Relaxed point defects in NaLiSc2Te4 (P-3m1)

Each is one defect in a periodic cell, named by the atoms that it adds and removes. Nearby atoms may have rearranged, and its site needn't be the most stable one. Unless it was free, the lattice is the bulk crystal's, which may come from another functional.

Te in place of one Sc atom (Li7Na7Sc13Te29, charge +1), relaxed in r2SCAN+rVV10:
56
Lattice="8.3184 7.2039 0 -2.0796 10.8059 0 0 0 14.4439" pbc="T T T"
Te 0.004 2.457 2.095
Te 2.073 5.989 2.059
Te 6.187 5.987 2.095
Te 0.06 9.592 2.086
Te 4.166 9.602 2.091
Te 2.093 13.209 2.083
Te 6.237 13.203 2.08
Sc 2.116 3.643 3.782
Sc 0.019 7.162 3.77
Sc 4.11 7.216 3.787
Te -2.077 10.805 3.761
Sc 2.136 10.807 3.774
Sc 6.22 10.846 3.785
Sc 4.141 14.368 3.771
Te 0.007 4.808 5.481
Te 4.153 4.806 5.478
Te 2.075 8.409 5.474
Te 6.192 8.418 5.479
Te 0.048 12.029 5.468
Te 4.177 12.026 5.508
Te 6.242 15.562 5.467
Li 2.058 3.655 7.281
Li 0.046 7.203 7.284
Li 4.113 7.153 7.283
Li 8.315 7.203 7.289
Li 2.098 10.762 7.287
Li 6.282 10.85 7.285
Li 4.104 14.43 7.282
Te 0.003 2.402 8.986
Te 2.075 6.007 9.005
Te 6.232 6.009 8.986
Te -0.004 9.602 8.989
Te 4.167 9.604 8.972
Te 2.066 13.205 8.972
Te 6.238 13.222 8.976
Sc 2.078 3.598 10.691
Sc -0.011 7.212 10.694
Sc 4.163 7.213 10.693
Sc 8.316 7.207 10.688
Sc 2.076 10.805 10.679
Sc 6.244 10.808 10.677
Sc 4.156 14.419 10.677
Te 4.167 12.012 12.344
Te 0.001 4.798 12.37
Te 4.168 4.806 12.369
Te 2.075 8.41 12.371
Te 6.249 8.412 12.367
Te 0.003 12.002 12.369
Te 6.233 15.616 12.369
Na 0 0.002 14.43
Na 2.115 3.591 14.409
Na -0.026 7.181 14.41
Na 4.15 7.235 14.409
Na 2.117 10.844 14.412
Na 6.214 10.809 14.416
Na 4.176 14.384 14.416

Na in place of one Te atom (Li7Na8Sc14Te27, charge +1), loosely relaxed in r2SCAN+rVV10:
56
Lattice="8.3184 7.2039 0 -2.0796 10.8059 0 0 0 14.4439" pbc="T T T"
Na 0.001 0.003 0.023
Na 2.067 3.612 0.023
Na 0.046 7.16 0.013
Na 4.169 7.263 0.016
Na 2.016 10.792 0.024
Na 6.242 10.786 0.019
Na 4.165 14.399 0.044
Te -0.001 2.402 2.106
Te 2.108 5.998 2.105
Te 6.238 6.037 2.082
Te -0.027 9.578 2.106
Te 4.145 9.632 2.103
Te 2.046 13.197 2.083
Te 6.265 13.181 2.078
Sc 4.165 14.406 3.7
Sc -0.001 0.007 3.787
Sc 2.079 3.6 3.785
Sc 0.034 7.16 3.774
Sc 4.181 7.256 3.775
Sc 2.023 10.796 3.772
Sc 6.244 10.799 3.785
Te 4.229 4.845 5.409
Te 4.092 12.042 5.411
Te 6.244 15.535 5.41
Te 0.01 4.766 5.543
Te 2.079 8.404 5.478
Te -0.035 12.026 5.546
Te 6.277 8.433 5.552
Li 2.472 3.827 7.145
Li 5.847 11.009 7.149
Li 6.215 17.585 7.139
Li 0.009 7.212 7.22
Li 4.127 7.184 7.222
Li 2.086 10.787 7.199
Li 4.181 14.417 7.205
Na 0.019 2.441 8.167
Te 2.051 5.958 8.995
Te 6.269 6.026 8.988
Te -0.036 9.625 8.98
Te 4.169 9.593 8.983
Te 2.052 13.222 8.984
Te 6.257 13.162 8.997
Sc 0.012 7.189 10.691
Sc 4.163 7.221 10.685
Sc 2.038 10.809 10.674
Sc 4.163 14.394 10.684
Sc 2.17 3.638 10.783
Sc 6.158 10.828 10.764
Sc 6.246 17.919 10.768
Te -0.002 4.767 12.326
Te 6.259 8.406 12.333
Te 4.204 4.836 12.401
Te 2.08 8.41 12.355
Te -0.022 12.011 12.356
Te 4.112 12.012 12.388
Te 6.255 15.568 12.399

Na in place of one Te atom (Li7Na8Sc14Te27, charge +3), relaxed in r2SCAN+rVV10:
56
Lattice="8.3184 7.2039 0 -2.0796 10.8059 0 0 0 14.4439" pbc="T T T"
Na 0.001 0.016 0.058
Na 2.056 3.594 0.065
Na 0.08 7.131 0.053
Na 4.185 7.317 0.054
Na 1.956 10.774 0.054
Na 6.26 10.787 0.061
Na 4.167 14.399 0.144
Te -0.003 2.397 2.137
Te 2.121 5.997 2.109
Te 6.239 6.054 2.083
Te -0.038 9.575 2.113
Te 4.147 9.646 2.103
Te 2.034 13.184 2.085
Te 6.279 13.174 2.081
Sc 4.167 14.405 3.676
Sc 2.09 3.601 3.788
Sc 0.045 7.165 3.768
Sc 8.313 7.198 3.794
Sc 4.173 7.264 3.768
Sc 2.026 10.782 3.765
Sc 6.236 10.81 3.79
Te 4.258 4.858 5.393
Te 4.065 12.057 5.396
Te 6.244 15.503 5.397
Te 2.084 8.405 5.493
Te 0.013 4.78 5.565
Te 6.263 8.431 5.577
Te -0.03 12.015 5.574
Li 2.569 3.873 7.112
Li 5.746 11.062 7.117
Li 4.17 14.405 7.145
Li 6.228 17.472 7.108
Li 0.013 7.236 7.167
Li 4.13 7.179 7.174
Li 2.09 10.78 7.16
Na 0.009 2.427 7.584
Te 2.086 5.95 9
Te 6.289 6.032 9.014
Te -0.051 9.616 8.998
Te 4.181 9.623 9.014
Te 6.238 13.126 9.018
Te 2.029 13.237 9.009
Sc 0.041 7.145 10.696
Sc 4.191 7.264 10.698
Sc 2 10.8 10.688
Sc 4.157 14.399 10.701
Sc 2.352 3.767 10.871
Sc 5.964 10.946 10.871
Sc 6.244 17.695 10.866
Te 0.004 4.713 12.262
Te 6.314 8.444 12.267
Te -0.079 12.054 12.259
Te 2.078 8.406 12.356
Te 4.281 4.894 12.483
Te 4.017 12.053 12.48
Te 6.26 15.459 12.473

Na in place of one Te atom (Li7Na8Sc14Te27, charge +2, atomic moments summing to 0.4 μB), loosely relaxed in r2SCAN+rVV10:
56
Lattice="8.3184 7.2039 0 -2.0796 10.8059 0 0 0 14.4439" pbc="T T T"
Na 0.003 0.006 0.046
Na 2.06 3.606 0.046
Na 0.059 7.15 0.037
Na 4.175 7.276 0.04
Na 1.999 10.79 0.041
Na 6.247 10.786 0.038
Na 4.168 14.4 0.088
Te -0.002 2.4 2.12
Te 2.115 5.998 2.112
Te 6.239 6.044 2.087
Te -0.031 9.576 2.113
Te 4.144 9.639 2.104
Te 2.042 13.192 2.085
Te 6.272 13.177 2.083
Sc 4.167 14.406 3.687
Sc 2.083 3.599 3.785
Sc 0.042 7.161 3.775
Sc 8.317 7.206 3.79
Sc 4.179 7.263 3.775
Sc 2.021 10.789 3.772
Sc 6.24 10.802 3.785
Te 4.243 4.851 5.399
Te 4.079 12.049 5.401
Te 6.246 15.517 5.402
Te 2.082 8.403 5.487
Te 0.01 4.766 5.561
Te 6.277 8.437 5.571
Te -0.039 12.025 5.566
Li 2.511 3.854 7.112
Li 5.803 11.031 7.116
Li 6.218 17.53 7.111
Li 0.007 7.217 7.2
Li 4.135 7.184 7.201
Li 2.091 10.788 7.183
Li 4.173 14.414 7.176
Na 0.019 2.43 7.938
Te 2.066 5.956 8.994
Te 6.276 6.028 8.997
Te -0.041 9.622 8.988
Te 4.18 9.605 8.994
Te 6.244 13.148 9
Te 2.039 13.228 8.991
Sc 0.024 7.166 10.693
Sc 4.177 7.24 10.693
Sc 2.021 10.804 10.681
Sc 4.159 14.398 10.69
Sc 2.228 3.683 10.807
Sc 6.094 10.87 10.798
Sc 6.242 17.845 10.798
Te -0.001 4.756 12.311
Te 6.277 8.418 12.316
Te -0.04 12.026 12.323
Te 4.222 4.852 12.428
Te 2.076 8.406 12.356
Te 4.087 12.027 12.417
Te 6.257 15.535 12.421

Na in place of one Sc atom (Li7Na8Sc13Te28, charge -2), relaxed in r2SCAN+rVV10:
56
Lattice="8.3184 7.2039 0 -2.0796 10.8059 0 0 0 14.4439" pbc="T T T"
Na 2.104 3.642 0.047
Na 0.023 7.17 0.044
Na 4.116 7.204 0.048
Na 2.097 10.795 0.037
Na 6.247 10.827 0.03
Na 4.14 14.399 0.033
Na -0.001 0 0.155
Te 0.011 2.507 2.001
Te 6.136 5.949 2.003
Te 0.092 9.539 2.006
Te 2.073 6.005 2.138
Te 4.187 9.615 2.086
Te 2.075 13.185 2.089
Te 6.222 13.226 2.089
Na 0.001 0.001 3.729
Sc 2.055 3.551 3.759
Sc -0.025 7.248 3.769
Sc 4.219 7.204 3.762
Sc 2.024 10.803 3.761
Sc 6.275 10.766 3.758
Sc 4.189 14.459 3.768
Te 4.167 12.009 5.424
Te 0.018 4.79 5.465
Te 4.171 4.826 5.466
Te 2.056 8.403 5.47
Te 6.162 8.462 5.526
Te 0.089 12.056 5.534
Te 6.232 15.526 5.528
Li 8.315 7.211 7.035
Li 4.153 7.244 7.149
Li 2.103 10.835 7.142
Li 6.212 10.811 7.144
Li 4.172 14.384 7.143
Li 2.119 3.591 7.152
Li -0.034 7.19 7.153
Te -0.004 2.399 8.991
Te 2.078 6.005 8.983
Te 6.238 6.008 8.993
Te -0.005 9.61 8.991
Te 4.14 9.621 9.007
Te 2.098 13.217 9.008
Te 6.231 13.189 9.007
Sc 0 0.003 10.681
Sc 2.078 3.597 10.674
Sc -0.008 7.213 10.674
Sc 4.165 7.209 10.675
Sc 2.061 10.814 10.688
Sc 6.24 10.793 10.688
Sc 4.171 14.425 10.688
Te 0.009 4.809 12.355
Te 4.156 4.806 12.357
Te 2.082 8.401 12.356
Te 6.244 8.4 12.374
Te -0.005 12.013 12.376
Te 4.161 12.011 12.371
Te 6.247 15.62 12.376

Na in place of one Sc atom (Li7Na8Sc13Te28, charge -1, atomic moments summing to 0.6 μB), relaxed in r2SCAN+rVV10:
56
Lattice="8.3184 7.2039 0 -2.0796 10.8059 0 0 0 14.4439" pbc="T T T"
Na 2.092 3.634 0.009
Na 0.019 7.191 0.006
Na 4.123 7.196 0.011
Na 2.091 10.793 0.002
Na 6.249 10.823 0.004
Na 4.148 14.4 -0.001
Na 0 0.002 0.11
Te 0.012 2.52 2.008
Te 6.125 5.946 2.005
Te 0.083 9.555 2.014
Te 2.05 6.003 2.129
Te 4.177 9.613 2.087
Te 2.07 13.198 2.081
Te 6.226 13.225 2.083
Na -2.077 10.806 3.731
Sc 2.066 3.558 3.771
Sc -0.024 7.248 3.772
Sc 4.213 7.204 3.77
Sc 2.033 10.802 3.759
Sc 6.272 10.763 3.764
Sc 4.184 14.448 3.766
Te 4.186 12.004 5.433
Te 0.022 4.784 5.471
Te 4.179 4.81 5.47
Te 2.069 8.398 5.466
Te 6.177 8.444 5.52
Te 0.107 12.053 5.529
Te 6.236 15.51 5.528
Li 8.316 7.211 7.069
Li 2.115 3.589 7.196
Li -0.04 7.192 7.195
Li 4.154 7.249 7.192
Li 2.101 10.845 7.188
Li 6.209 10.801 7.19
Li 4.174 14.39 7.19
Te -0.007 2.403 8.984
Te 2.075 6.007 8.976
Te 6.236 6.01 8.986
Te -0.006 9.613 8.982
Te 4.138 9.622 9.002
Te 2.096 13.218 9.004
Te 6.23 13.192 9.003
Sc -0.002 0.005 10.677
Sc 2.076 3.601 10.672
Sc -0.006 7.215 10.672
Sc 4.164 7.208 10.673
Sc 2.061 10.815 10.687
Sc 6.239 10.795 10.687
Sc 4.169 14.424 10.687
Te 0.006 4.812 12.353
Te 4.156 4.806 12.355
Te 2.086 8.403 12.352
Te 6.243 8.402 12.374
Te -0.005 12.015 12.372
Te 4.161 12.009 12.369
Te 6.247 15.619 12.372

Li in place of one Te atom (Li8Na7Sc14Te27, charge +1, atomic moments summing to 1 μB), relaxed in r2SCAN+rVV10:
56
Lattice="8.3184 7.2039 0 -2.0796 10.8059 0 0 0 14.4439" pbc="T T T"
Na 2.055 3.587 0.011
Na 0.052 7.125 0.01
Na 4.168 7.248 0.018
Na -2.076 10.8 0.023
Na 2.005 10.775 0.012
Na 6.255 10.787 0.007
Na 4.17 14.384 0.069
Te -0.003 2.388 2.099
Te 2.085 5.968 2.111
Te 6.237 6.003 2.076
Te -0.02 9.552 2.095
Te 4.152 9.603 2.083
Te 2.06 13.18 2.079
Te 6.266 13.165 2.098
Sc 4.172 14.387 3.728
Sc 2.09 3.564 3.772
Sc 0.019 7.165 3.792
Sc 4.167 7.209 3.756
Sc 2.049 10.774 3.757
Sc 6.23 10.771 3.774
Sc 6.241 17.988 3.76
Te 4.206 4.805 5.423
Te 4.114 12.006 5.43
Te 6.238 15.568 5.449
Te 2.093 8.384 5.475
Te 6.254 8.382 5.494
Te -0.014 11.977 5.495
Te 0.006 4.731 5.558
Li 2.448 3.542 7.077
Li 5.86 10.732 7.088
Li 6.222 17.849 7.141
Li 4.183 7.161 7.191
Li 0.004 7.319 7.175
Li 2.082 10.769 7.199
Li 4.152 14.418 7.186
Li 0.002 4.438 8.391
Te 2.117 5.95 8.953
Te 6.28 6.006 8.99
Te -0.047 9.61 8.978
Te 4.147 9.558 8.993
Te 6.203 13.148 8.96
Te 2.066 13.191 8.994
Sc 0.018 7.169 10.682
Sc 4.187 7.203 10.711
Sc 2.024 10.778 10.687
Sc 4.152 14.389 10.707
Sc 2.247 3.642 10.78
Sc 6.07 10.835 10.767
Sc 6.238 17.805 10.792
Te -0.005 4.75 12.274
Te 6.286 8.407 12.307
Te -0.05 12.011 12.316
Te 4.208 4.83 12.438
Te 2.081 8.383 12.363
Te 4.101 12.012 12.426
Te 6.261 15.529 12.431

Li in place of one Te atom (Li8Na7Sc14Te27, charge +3), relaxed in r2SCAN+rVV10:
56
Lattice="8.3184 7.2039 0 -2.0796 10.8059 0 0 0 14.4439" pbc="T T T"
Te 2.076 5.953 1.964
Te 6.293 6.05 1.988
Te 4.218 9.624 1.966
Te -0.037 9.656 1.957
Te 6.26 13.142 1.99
Te 2.034 13.235 1.978
Sc 0.053 7.22 3.62
Sc 4.151 7.244 3.621
Sc 2.071 10.782 3.616
Sc 4.169 14.409 3.634
Sc 2.341 3.753 3.799
Sc 6.009 10.948 3.803
Sc 6.247 17.736 3.799
Te 0.023 4.811 5.251
Te 2.092 8.415 5.332
Te 6.249 8.413 5.262
Te -0.001 12.02 5.256
Te 4.275 4.882 5.422
Te 4.06 12.06 5.423
Te 6.265 15.498 5.418
Li -0.002 2.417 6.224
Li 0.05 7.177 7.239
Li 4.129 7.26 7.243
Li 2.018 10.761 7.235
Li 2.325 3.734 7.298
Li 5.977 10.918 7.323
Li 4.166 14.408 7.274
Li 6.231 17.743 7.311
Te -0.008 2.394 8.891
Te 2.09 6.014 8.907
Te 6.215 6.008 8.898
Te -0.004 9.58 8.909
Te 4.126 9.604 8.914
Te 2.075 13.181 8.903
Te 6.251 13.209 8.9
Sc 2.092 3.607 10.603
Sc 0.012 7.184 10.62
Sc 4.16 7.221 10.62
Sc 2.046 10.798 10.622
Sc 6.218 10.81 10.608
Sc 4.156 14.408 10.59
Sc 6.229 17.99 10.608
Te 0.005 4.777 12.29
Te 4.176 4.81 12.261
Te 2.083 8.4 12.295
Te 6.252 8.415 12.288
Te -0.024 12.018 12.293
Te 4.136 12.016 12.259
Te 6.242 15.581 12.259
Na 6.15 10.864 14.247
Na 6.225 17.905 14.247
Na 2.174 3.65 14.252
Na 0.002 7.201 14.299
Na 4.167 7.19 14.301
Na 2.086 10.813 14.295
Na 4.169 14.409 14.312

Li in place of one Te atom (Li8Na7Sc14Te27, charge +2, atomic moments summing to 0.6 μB), loosely relaxed in r2SCAN+rVV10:
56
Lattice="8.3184 7.2039 0 -2.0796 10.8059 0 0 0 14.4439" pbc="T T T"
Te 4.212 9.609 1.949
Te 2.062 5.94 1.966
Te 6.291 6.042 1.981
Te -0.044 9.651 1.951
Te 6.268 13.134 1.984
Te 2.037 13.224 1.965
Sc 0.038 7.227 3.619
Sc 4.147 7.234 3.619
Sc 2.076 10.78 3.615
Sc 4.166 14.405 3.638
Sc 2.353 3.738 3.796
Sc 5.99 10.943 3.794
Sc 6.25 17.738 3.809
Te 0.019 4.813 5.264
Te 2.09 8.415 5.342
Te 6.234 8.414 5.277
Te 0.007 12.018 5.273
Te 4.276 4.888 5.433
Te 4.049 12.061 5.434
Te 6.265 15.504 5.434
Li -0.002 2.41 6.193
Li 0.064 7.19 7.199
Li 4.124 7.271 7.203
Li 2.025 10.752 7.202
Li 4.168 14.412 7.24
Li 2.325 3.744 7.259
Li 5.984 10.934 7.275
Li 6.233 17.74 7.28
Te -0.007 2.397 8.89
Te 2.092 6.017 8.909
Te 6.217 6.013 8.905
Te -0.002 9.586 8.916
Te 4.134 9.609 8.916
Te 2.075 13.187 8.903
Te 6.252 13.212 8.904
Sc 2.091 3.607 10.603
Sc 0.014 7.186 10.618
Sc 4.163 7.223 10.62
Sc 2.051 10.802 10.621
Sc 6.223 10.812 10.606
Sc 4.158 14.409 10.589
Sc 6.231 17.994 10.608
Te 0.006 4.78 12.294
Te 4.179 4.812 12.262
Te 2.083 8.405 12.296
Te 6.255 8.415 12.297
Te -0.023 12.016 12.298
Te 4.138 12.015 12.261
Te 6.247 15.583 12.262
Na 2.181 3.657 14.275
Na 0.008 7.206 14.335
Na 4.155 7.183 14.336
Na 2.084 10.809 14.329
Na 6.141 10.865 14.273
Na 4.172 14.404 14.339
Na 6.222 17.892 14.275

Sc in place of one Te atom (Li7Na7Sc15Te27, charge +1, atomic moments summing to 1.4 μB), relaxed in r2SCAN+rVV10:
56
Lattice="8.3184 7.2039 0 -2.0796 10.8059 0 0 0 14.4439" pbc="T T T"
Na 4.148 7.232 0.034
Na 2.023 10.756 0.019
Na 6.238 17.985 0.033
Na 4.203 14.382 0.057
Te -0.001 2.391 2.111
Te 2.05 5.953 2.125
Te 6.236 5.982 2.074
Te -0.009 9.532 2.095
Te 4.162 9.59 2.084
Te 6.288 13.147 2.113
Te 2.068 13.172 2.084
Sc 4.163 7.191 3.739
Sc 2.058 10.764 3.749
Sc 4.187 14.376 3.723
Sc 2.1 3.545 3.787
Sc 0.009 7.172 3.81
Sc 6.224 10.757 3.791
Sc 6.242 17.971 3.754
Te 4.219 4.795 5.408
Te 4.114 12.007 5.42
Te 2.096 8.367 5.462
Te 6.248 8.361 5.48
Te -0.011 11.957 5.486
Te 6.236 15.573 5.459
Te 0.002 4.675 5.687
Li 2.558 3.453 7.071
Li 5.756 10.636 7.093
Li 4.217 7.149 7.166
Li 0.004 7.345 7.165
Li 2.07 10.753 7.183
Li 4.15 14.464 7.17
Li 6.203 17.953 7.197
Sc 0.004 4.181 8.794
Te 2.176 5.984 8.924
Te -0.046 9.642 8.946
Te 6.145 13.191 8.927
Te 6.268 6.02 8.994
Te 4.061 9.504 8.964
Te 2.151 13.155 8.958
Sc -0.005 7.239 10.647
Sc 4.168 7.156 10.741
Sc 5.949 10.717 10.739
Sc 2.024 10.772 10.693
Sc 4.182 14.4 10.733
Sc 6.226 17.948 10.723
Sc 2.372 3.545 10.761
Te -0.011 4.683 12.011
Te 2.063 8.37 12.367
Te 6.257 8.373 12.369
Te -0.024 11.979 12.368
Te 4.082 12.031 12.433
Te 6.267 15.59 12.389
Te 4.234 4.835 12.471
Na 2.071 3.581 14.439
Na 0.027 7.118 14.421
Na 6.251 10.792 14.425

Sc in place of one Te atom (Li7Na7Sc15Te27, charge +3), relaxed in r2SCAN+rVV10:
56
Lattice="8.3184 7.2039 0 -2.0796 10.8059 0 0 0 14.4439" pbc="T T T"
Na 4.164 14.398 0.002
Te 2.07 5.994 2.106
Te 6.234 6.063 2.104
Te -0.016 9.632 2.112
Te 4.182 9.61 2.103
Te 2.036 13.188 2.094
Te 6.282 13.182 2.085
Te -0.001 2.408 2.164
Sc 4.107 7.213 3.73
Sc 0.026 7.254 3.726
Sc 2.109 10.761 3.73
Sc 4.167 14.41 3.674
Sc 2.112 3.618 3.767
Sc 6.224 10.831 3.771
Sc 6.23 18 3.784
Te 4.252 4.862 5.383
Te 4.074 12.051 5.384
Te 6.249 15.523 5.385
Te 2.083 8.408 5.468
Te 0.011 4.785 5.604
Te 6.284 8.45 5.646
Te -0.043 12.048 5.631
Sc 0.013 2.455 7.206
Li 4.186 14.415 7.238
Li 2.748 3.961 7.326
Li 4.077 7.16 7.292
Li 0.016 7.279 7.284
Li 2.128 10.742 7.276
Li 5.55 11.15 7.344
Li 6.208 17.31 7.316
Te 2.033 5.982 8.995
Te 6.224 5.994 8.993
Te 4.146 9.546 9.008
Te -0.007 9.618 8.992
Te 2.09 13.181 8.992
Te 6.266 13.192 8.993
Sc 2.109 3.593 10.689
Sc 0.002 7.191 10.721
Sc 4.153 7.185 10.724
Sc 2.055 10.798 10.714
Sc 6.223 10.793 10.684
Sc 4.164 14.385 10.714
Sc 6.234 17.968 10.695
Te 0.001 4.754 12.301
Te 6.263 8.404 12.31
Te -0.03 12.011 12.325
Te 4.153 4.778 12.375
Te 2.081 8.396 12.386
Te 4.173 11.984 12.366
Te 6.241 15.61 12.375
Na -0.007 0.034 14.436
Na 2.043 3.586 14.432
Na 0.01 7.173 14.417
Na 4.179 7.216 14.42
Na 2.051 10.815 14.425
Na 6.276 10.782 14.425

Sc in place of one Te atom (Li7Na7Sc15Te27, charge +5), relaxed in r2SCAN+rVV10:
56
Lattice="8.3184 7.2039 0 -2.0796 10.8059 0 0 0 14.4439" pbc="T T T"
Na 2.045 3.562 0.017
Na 4.183 7.284 0
Na 8.301 7.251 0.018
Na 6.294 10.791 0.015
Na 4.168 14.394 0.103
Te 2.083 5.989 2.071
Te 6.227 6.049 2.082
Te -0.012 9.624 2.073
Te 4.189 9.606 2.069
Te 2.052 13.169 2.079
Te 6.299 13.186 2.074
Te 0.005 2.403 2.168
Sc 2.154 3.623 3.71
Sc 4.092 7.196 3.697
Sc 0.039 7.279 3.69
Sc 2.137 10.738 3.695
Sc 6.2 10.847 3.714
Sc 4.174 14.4 3.664
Sc 6.23 17.948 3.721
Te 4.268 4.863 5.369
Te 4.075 12.04 5.375
Te 6.262 15.504 5.377
Te 2.09 8.397 5.466
Te 0.025 4.841 5.561
Te 6.239 8.406 5.601
Te 0.016 12.008 5.571
Sc 0.013 2.431 6.747
Li 4.172 14.403 7.202
Li 2.763 3.994 7.293
Li 4.051 7.152 7.286
Li 0.018 7.325 7.276
Li 2.156 10.721 7.276
Li 5.527 11.171 7.332
Li 6.198 17.268 7.286
Te 2.051 5.963 9.019
Te 6.241 6.014 9.024
Te -0.035 9.637 9.012
Te 4.166 9.583 9.042
Te 2.044 13.201 9.012
Te 6.25 13.156 9.026
Sc 0.023 7.163 10.733
Sc 4.173 7.236 10.743
Sc 2.009 10.802 10.731
Sc 4.148 14.393 10.728
Sc 2.322 3.738 10.859
Sc 5.988 10.935 10.868
Sc 6.221 17.725 10.853
Te 0.002 4.719 12.275
Te 6.297 8.439 12.284
Te -0.089 12.045 12.271
Te 2.07 8.404 12.384
Te 4.255 4.861 12.489
Te 4.046 12.047 12.479
Te 6.245 15.486 12.478
Na 0.06 7.132 14.441
Na 1.986 10.798 14.441

Sc in place of one Te atom (Li7Na7Sc15Te27, charge +2, atomic moments summing to 1.7 μB), loosely relaxed in r2SCAN+rVV10:
56
Lattice="8.3184 7.2039 0 -2.0796 10.8059 0 0 0 14.4439" pbc="T T T"
Na 4.159 7.25 0.036
Na -2.076 10.79 0.034
Na 2.001 10.756 0.022
Na 4.194 14.373 0.079
Te -0.003 2.394 2.118
Te 2.062 5.943 2.128
Te 6.241 5.988 2.07
Te -0.021 9.529 2.102
Te 4.161 9.598 2.089
Te 6.295 13.139 2.118
Te 2.055 13.17 2.084
Sc 4.163 7.192 3.743
Sc 4.183 14.372 3.719
Sc 2.099 3.536 3.792
Sc 0.02 7.168 3.814
Sc 2.055 10.761 3.756
Sc 6.22 10.75 3.799
Sc 6.239 17.976 3.756
Te 4.21 4.797 5.406
Te 4.113 12.002 5.429
Te 2.099 8.365 5.476
Te 6.251 8.359 5.484
Te -0.011 11.952 5.494
Te 6.236 15.561 5.454
Te 0.006 4.666 5.74
Li 2.551 3.46 7.061
Li 5.758 10.644 7.086
Li 4.124 14.472 7.149
Li 6.205 17.867 7.143
Li 4.239 7.159 7.152
Li 0.005 7.355 7.157
Li 2.066 10.75 7.179
Sc 0.005 4.331 8.808
Te 2.247 6.004 8.922
Te -0.064 9.636 8.949
Te 6.077 13.21 8.929
Te 6.284 6.028 9.003
Te 4.065 9.517 8.974
Te 2.141 13.154 8.962
Sc 0.015 7.225 10.62
Sc 2.404 3.58 10.743
Sc 4.186 7.178 10.744
Sc 2 10.764 10.692
Sc 5.917 10.765 10.725
Sc 4.177 14.403 10.731
Sc 6.221 17.828 10.79
Te -0.002 4.652 11.945
Te 6.278 8.404 12.326
Te -0.047 11.997 12.315
Te 2.06 8.367 12.364
Te 4.068 12.017 12.439
Te 6.284 15.533 12.42
Te 4.234 4.845 12.476
Na 2.07 3.57 14.441
Na 0.053 7.115 14.441
Na 6.242 10.778 14.437

Sc in place of one Te atom (Li7Na7Sc15Te27, charge +4, atomic moments summing to 0.4 μB), relaxed in r2SCAN+rVV10:
56
Lattice="8.3184 7.2039 0 -2.0796 10.8059 0 0 0 14.4439" pbc="T T T"
Na 2.039 3.573 0.005
Na 8.306 7.251 0.004
Na 6.281 10.787 0.002
Na 4.166 14.393 0.045
Te 2.072 5.996 2.086
Te 6.234 6.055 2.093
Te -0.017 9.633 2.097
Te 4.181 9.61 2.087
Te 2.045 13.186 2.088
Te 6.284 13.187 2.082
Te 0 2.408 2.164
Sc 2.126 3.622 3.744
Sc 4.099 7.206 3.718
Sc 0.028 7.269 3.714
Sc 2.122 10.756 3.717
Sc 6.214 10.84 3.747
Sc 4.169 14.41 3.674
Sc 6.225 17.982 3.757
Te 4.255 4.863 5.378
Te 4.076 12.051 5.383
Te 6.253 15.523 5.385
Te 2.084 8.406 5.471
Te 0.016 4.819 5.58
Te 6.254 8.431 5.623
Te -0.011 12.03 5.603
Sc 0.006 2.444 6.972
Li 4.182 14.413 7.225
Li 2.754 3.963 7.307
Li 4.069 7.153 7.289
Li 0.014 7.291 7.282
Li 2.141 10.737 7.276
Li 5.545 11.152 7.333
Li 6.213 17.3 7.306
Te 2.049 5.972 9.003
Te 6.232 5.997 9.007
Te -0.013 9.617 9.005
Te 4.155 9.561 9.023
Te 2.077 13.189 9.005
Te 6.254 13.177 9.006
Sc 0.015 7.172 10.725
Sc 4.166 7.208 10.73
Sc 2.036 10.793 10.721
Sc 4.161 14.388 10.719
Sc 2.23 3.669 10.771
Sc 6.099 10.869 10.77
Sc 6.228 17.832 10.769
Te 0.005 4.732 12.288
Te 6.285 8.42 12.294
Te -0.06 12.026 12.29
Te 4.199 4.812 12.427
Te 2.077 8.394 12.385
Te 4.116 12.009 12.419
Te 6.243 15.554 12.421
Na 0.028 7.153 14.429
Na 4.189 7.246 14.431
Na 2.012 10.808 14.433

Sc in place of one Na atom (Li7Na6Sc15Te28, charge +2), loosely relaxed in r2SCAN+rVV10:
56
Lattice="8.3184 7.2039 0 -2.0796 10.8059 0 0 0 14.4439" pbc="T T T"
Te 0.001 2.34 1.939
Te 6.295 6.035 1.94
Te -0.051 9.637 1.938
Te 4.141 9.607 2.048
Te 6.245 13.195 2.046
Te 2.082 6.004 2.062
Te 2.092 13.216 2.051
Sc 2.124 3.604 3.732
Sc -0.013 7.175 3.731
Sc 4.142 7.238 3.732
Sc 2.09 10.836 3.733
Sc 6.213 10.797 3.723
Sc 4.186 14.391 3.726
Sc -2.077 10.807 3.758
Te 0.002 4.774 5.39
Te 4.194 4.816 5.397
Te 2.059 8.422 5.403
Te 6.248 8.403 5.411
Te -0.001 12.008 5.413
Te 4.167 12.011 5.428
Te 6.248 15.616 5.412
Li 0.002 0.002 7.216
Li 2.086 3.611 7.213
Li -0.003 7.191 7.216
Li 4.155 7.205 7.209
Li 2.089 10.809 7.222
Li 6.245 10.821 7.215
Li 4.159 14.402 7.222
Te -0.005 2.397 9.019
Te 2.076 6.003 9.002
Te 6.245 6.006 9.018
Te -0.006 9.61 9.024
Te 4.183 9.593 9.028
Te 2.049 13.199 9.036
Te 6.241 13.239 9.042
Sc 0.001 0.002 10.679
Sc 2.058 3.624 10.705
Sc 0.031 7.214 10.71
Sc 4.152 7.177 10.697
Sc 2.102 10.774 10.697
Sc 6.257 10.836 10.7
Sc 4.119 14.411 10.7
Te -0.001 4.817 12.385
Te 4.151 4.796 12.381
Te 2.103 8.407 12.382
Te 4.162 12.008 12.363
Te 6.289 8.377 12.49
Te -0.046 11.978 12.487
Te 6.242 15.669 12.49
Sc 0.002 0.001 14.433
Na 2.111 3.656 14.441
Na 0.038 7.155 14.439
Na 4.099 7.2 14.441
Na 2.147 10.817 14.433
Na 6.202 10.86 14.435
Na 4.132 14.352 14.434
